Relaxed structures: F-43m BP(110) on R-3m AgInO2(01-12)

3 cells of BP(110) on 2 of AgInO2(01-12), with [1-10] along [2-1-10]; the film is strained by +2.3% and −3.1% in the plane and +0.7% along its normal. The learned potential PET-MAD placed the film on the substrate, for up to three pairs of terminations. DFT then relaxed up to 6 Å on each side of the interface, with the rest of the substrate held and the rest of the film rigid, and the same atoms of each slab alone.

The strained slab of F-43m BP(110) alone (42 B and 42 P atoms), relaxed in r2SCAN+rVV10:
84
Lattice="3.2755 0 0 0 13.1633 0 0 0 34.56" pbc="T T F"
P 1.592 0.455 6.63
P 1.593 4.843 6.63
P 1.593 9.231 6.63
B 3.23 3.921 7.111
B 3.231 8.308 7.111
B 3.23 12.696 7.111
B 1.592 1.471 8.395
P 3.23 2.547 8.413
B 1.593 5.858 8.396
P 3.23 6.934 8.413
B 1.593 10.246 8.396
P 3.231 11.322 8.413
P 1.592 0.367 10.015
B 3.23 3.666 10.041
P 1.592 4.755 10.016
B 3.23 8.053 10.04
P 1.593 9.143 10.016
B 3.23 12.441 10.04
B 1.592 1.465 11.637
P 3.229 2.555 11.641
B 1.592 5.853 11.637
P 3.23 6.943 11.641
B 1.592 10.241 11.637
P 3.23 11.331 11.641
P 1.592 0.364 13.249
B 3.229 3.661 13.249
P 1.592 4.751 13.249
B 3.229 8.049 13.249
P 1.592 9.139 13.249
B 3.229 12.436 13.249
B 1.591 1.467 14.861
P 3.229 2.557 14.861
B 1.591 5.855 14.861
P 3.229 6.945 14.861
B 1.591 10.242 14.861
P 3.229 11.333 14.861
P 1.592 0.364 16.473
B 3.229 3.661 16.473
P 1.592 4.751 16.473
B 3.229 8.049 16.473
P 1.592 9.139 16.473
B 3.229 12.436 16.473
B 1.591 1.467 18.085
P 3.229 2.557 18.085
B 1.591 5.855 18.085
P 3.229 6.945 18.085
B 1.591 10.242 18.085
P 3.229 11.333 18.085
P 1.592 0.364 19.697
B 3.229 3.661 19.697
P 1.592 4.751 19.697
B 3.229 8.049 19.697
P 1.592 9.139 19.697
B 3.229 12.436 19.697
B 1.591 1.467 21.309
P 3.229 2.557 21.309
B 1.591 5.855 21.309
P 3.229 6.945 21.309
B 1.591 10.242 21.309
P 3.229 11.333 21.309
P 1.592 0.364 22.921
B 3.229 3.661 22.921
P 1.592 4.751 22.921
B 3.229 8.049 22.921
P 1.592 9.139 22.921
B 3.229 12.436 22.921
B 1.595 1.471 24.521
P 3.232 2.562 24.537
B 1.595 5.859 24.521
P 3.232 6.95 24.537
B 1.595 10.246 24.521
P 3.232 11.338 24.537
P 1.597 0.347 26.142
P 1.597 4.735 26.142
P 1.597 9.123 26.142
B 3.235 3.66 26.169
B 3.235 8.048 26.169
B 3.235 12.436 26.169
B 1.594 1.71 27.449
B 1.594 6.098 27.449
B 1.594 10.486 27.449
P 3.232 2.626 27.915
P 3.232 7.014 27.915
P 3.232 11.402 27.915
